Crystal record: NaRhAs (P213)

NaRhAs was built from SrRhAs (P213; itself a constructed crystal) by replacing Sr by Na.

Structure relaxed by r2SCAN in the program VASP. Also run on that structure: the hybrid HSE06 (VASP). Relaxed separately: PBEsol (Quantum ESPRESSO) and the machine-learned potential SevenNet-0.

Computing times, on virtual CPUs of a shared Intel Xeon server
Method | k-points | One run
r2SCAN (VASP) | 5×5×5 | not given
PBEsol (Quantum ESPRESSO) | 5×5×5 | 3.1 min on 2 CPUs
HSE06 (VASP) | 6×6×6 | not given
SevenNet-0 | n/a | under 1 s on 1 CPU
PBEsol+DMFT (w2dynamics) | 6×6×6 | not given
One run is the wall time to compute the 12-atom cell from scratch, at fixed geometry with those k-points, plus any analysis of its bands, orbitals and charges, which differs between methods. HSE06 (VASP) takes its exact exchange from every second k-point along each axis. DMFT's k-points and times are for primitive cells, which can have fewer atoms, and one run covers its bands and all the iterations of its loop.

A machine-learned potential finds that this structure, once disturbed, distorts and gains at least 30 meV per atom. HSE06 tends to make a metal's bands too wide and its moments too large, so a GGA is often nearer to measurement. The density of states is a broadened average over interpolated bands, and can be 20% or more from the value at the Fermi level itself.

The crystal is cubic (P213). Its primitive cell in POSCAR format:
NaRhAs
1.0
6.3987 0 0
0 6.3987 0
0 0 6.3987
As Na Rh
4 4 4
Direct
0.4206 0.4206 0.4206
0.0794 0.5794 0.9206
0.9206 0.0794 0.5794
0.5794 0.9206 0.0794
0.1253 0.1253 0.1253
0.3747 0.8747 0.6253
0.6253 0.3747 0.8747
0.8747 0.6253 0.3747
0.8482 0.8482 0.8482
0.6518 0.1518 0.3482
0.3482 0.6518 0.1518
0.1518 0.3482 0.6518

Property | Method and value
Formation energy (eV/atom) | r2SCAN gives −0.377, PBEsol gives −0.210, SevenNet-0 gives −0.331
Volume per atom (Å³) | r2SCAN gives 21.83, PBEsol gives 21.86, SevenNet-0 gives 21.95
Density of states within 0.4 eV of E_F (states/eV per atom) | r2SCAN gives 0.56, HSE06 gives 0.47, PBEsol gives 0.60

It has no band gap in r2SCAN, and the states at the Fermi level are mainly Rh d. It has none in HSE06 either. rMS-RPBEl in the program VASP has no result, as its relaxation didn't settle in 14 steps. Dynamical mean-field theory (PBEsol+DMFT in w2dynamics; U = 4.5 eV and J = 0.67 eV on Rh d; a static U of 2 eV on As p) describes the paramagnet at 600 K. Such results depend on U and J, and some true Mott insulators stay metals. The paramagnet is a Fermi liquid. It has a mass enhancement of 1.1 and no large unscreened d moment.

At 0 K, SevenNet-0 finds it unstable, with imaginary vibration at the zone centre (down to 25i cm⁻¹).